Relaxed structures from a DFT study of these cases:
- an inhibitor layer of benzenethiol (bound by PhSH → C6H5S* + ½ H2) on bare TiN(100)
- a full inhibitor layer of benzenethiol (bound by PhSH → C6H5S* + ½ H2) on bare TiN(100)

They can include metastable forms and reference structures, such as a clean host or a free molecule. Learned potentials proposed many of the starting structures, and made any amorphous part.

A slab (C24H20N80S4Ti80), relaxed in r2SCAN+rVV10 with the first 80 atoms held:
208
Lattice="13.3585 0 0 0 13.3585 0 0 0 27.5" pbc="T T F"
N 0 0 6
N 6.679 0 6
Ti 4.676 0.668 6
Ti 11.355 0.668 6
N 2.672 1.336 6
N 9.351 1.336 6
Ti 0.668 2.004 6
Ti 7.347 2.004 6
N 5.343 2.672 6
N 12.023 2.672 6
Ti 3.34 3.34 6
Ti 10.019 3.34 6
N 1.336 4.008 6
N 8.015 4.008 6
Ti 6.011 4.676 6
Ti 12.691 4.676 6
N 4.008 5.343 6
N 10.687 5.343 6
Ti 2.004 6.011 6
Ti 8.683 6.011 6
N 0 6.679 6
N 6.679 6.679 6
Ti 4.676 7.347 6
Ti 11.355 7.347 6
N 2.672 8.015 6
N 9.351 8.015 6
Ti 0.668 8.683 6
Ti 7.347 8.683 6
N 5.343 9.351 6
N 12.023 9.351 6
Ti 3.34 10.019 6
Ti 10.019 10.019 6
N 1.336 10.687 6
N 8.015 10.687 6
Ti 6.011 11.355 6
Ti 12.691 11.355 6
N 4.008 12.023 6
N 10.687 12.023 6
Ti 2.004 12.691 6
Ti 8.683 12.691 6
Ti 0 0 8.112
Ti 6.679 0 8.112
N 4.676 0.668 8.112
N 11.355 0.668 8.112
Ti 2.672 1.336 8.112
Ti 9.351 1.336 8.112
N 0.668 2.004 8.112
N 7.347 2.004 8.112
Ti 5.343 2.672 8.112
Ti 12.023 2.672 8.112
N 3.34 3.34 8.112
N 10.019 3.34 8.112
Ti 1.336 4.008 8.112
Ti 8.015 4.008 8.112
N 6.011 4.676 8.112
N 12.691 4.676 8.112
Ti 4.008 5.343 8.112
Ti 10.687 5.343 8.112
N 2.004 6.011 8.112
N 8.683 6.011 8.112
Ti 0 6.679 8.112
Ti 6.679 6.679 8.112
N 4.676 7.347 8.112
N 11.355 7.347 8.112
Ti 2.672 8.015 8.112
Ti 9.351 8.015 8.112
N 0.668 8.683 8.112
N 7.347 8.683 8.112
Ti 5.343 9.351 8.112
Ti 12.023 9.351 8.112
N 3.34 10.019 8.112
N 10.019 10.019 8.112
Ti 1.336 10.687 8.112
Ti 8.015 10.687 8.112
N 6.011 11.355 8.112
N 12.691 11.355 8.112
Ti 4.008 12.023 8.112
Ti 10.687 12.023 8.112
N 2.004 12.691 8.112
N 8.683 12.691 8.112
N 0.002 0.002 10.247
Ti 4.677 0.66 10.228
Ti 11.346 0.667 10.237
N 2.675 1.34 10.246
Ti 0.676 2.009 10.221
Ti 7.356 1.995 10.231
N 5.345 2.672 10.241
N 12.022 2.67 10.242
Ti 3.34 3.371 10.219
Ti 10.018 3.357 10.219
N 1.329 4.01 10.244
N 8.009 4.005 10.246
Ti 5.999 4.686 10.223
Ti 12.677 4.681 10.232
Ti 2.011 5.999 10.233
Ti 8.7 5.997 10.228
N 6.681 6.68 10.244
Ti 4.659 7.328 10.235
Ti 11.351 7.331 10.234
N 9.353 8.012 10.244
Ti 0.671 8.71 10.24
Ti 7.346 8.686 10.223
N 5.337 9.343 10.243
Ti 3.339 10.037 10.243
Ti 10.032 10.017 10.236
N 8.02 10.682 10.241
Ti 12.709 11.346 10.223
Ti 6.012 11.356 10.203
N 10.686 12.022 10.248
Ti 2.009 12.67 10.226
Ti 8.66 12.686 10.244
N 6.675 0 10.261
N 9.35 1.335 10.254
N 4.006 5.348 10.255
N 10.688 5.342 10.255
N 0.004 6.684 10.255
N 2.668 8.02 10.255
N 12.025 9.346 10.252
N 1.342 10.69 10.262
N 4.013 12.026 10.262
Ti 5.353 2.682 12.232
Ti 12.026 2.671 12.239
Ti 6.675 6.679 12.234
Ti 9.354 8.005 12.242
N 6.038 11.306 12.198
Ti 10.678 12.028 12.237
Ti 13.356 0.001 12.251
N 4.662 0.713 12.311
Ti 2.67 1.348 12.26
Ti 9.337 1.334 12.277
N 0.669 2.004 12.33
N 3.341 3.338 12.28
N 10.018 3.323 12.286
Ti 1.326 4 12.279
Ti 8.011 4.004 12.28
N 6.021 4.677 12.331
N 12.699 4.672 12.339
N 1.983 6.023 12.341
N 8.664 6.018 12.346
Ti 13.345 6.679 12.262
Ti 2.658 8.021 12.26
N 0.673 8.68 12.346
N 7.351 8.674 12.338
Ti 5.352 9.334 12.271
Ti 12.044 9.352 12.282
Ti 8.02 10.667 12.272
N 12.67 11.361 12.31
Ti 4.043 12.043 12.344
N 2.027 12.723 12.329
Ti 6.653 13.348 12.339
N 11.357 0.666 12.402
N 7.34 2.001 12.362
Ti 3.999 5.342 12.412
Ti 10.68 5.331 12.404
N 4.672 7.347 12.381
N 11.351 7.344 12.361
N 3.35 10.021 12.368
N 10.026 10.017 12.389
Ti 1.371 10.74 12.419
N 8.681 12.686 12.4
S 5.376 12.511 14.615
S 1.279 11.314 14.83
S 10.578 5.028 14.872
S 3.88 5.075 14.888
C 6.138 10.971 14.947
C 2.734 3.743 15.038
H 0.977 4.98 14.961
H 7.692 5.227 15.019
C 5.373 9.793 15.041
H 4.293 9.877 14.968
H 11.904 10.301 14.98
H 8.138 11.766 15.028
C 9.318 3.823 15.057
C 1.35 3.968 15.051
C 7.965 4.182 15.118
C 7.536 10.865 15.08
H 4.239 2.194 15.169
H 10.688 2.162 15.197
C 3.175 2.41 15.169
C 9.646 2.462 15.232
C 12.592 9.476 15.15
C 0.613 9.746 15.231
C 0.447 2.925 15.289
H 11.057 7.967 15.298
C 12.119 8.182 15.348
C 5.98 8.569 15.336
C 2.271 1.369 15.365
C 6.988 3.238 15.447
H 12.75 3.173 15.355
H 5.359 7.684 15.445
C 8.13 9.636 15.377
H 2.644 0.358 15.495
C 8.666 1.529 15.542
C 0.9 1.626 15.454
H 5.963 3.58 15.546
C 7.358 8.486 15.518
H 9.204 9.591 15.522
H 0.214 0.808 15.649
C 13.004 7.141 15.631
C 1.481 8.701 15.563
H 8.953 0.498 15.726
C 7.333 1.917 15.681
H 2.539 8.911 15.676
H 12.618 6.147 15.819
C 1.004 7.415 15.759
H 7.829 7.544 15.775
H 6.583 1.19 15.96
H 1.708 6.632 16.017
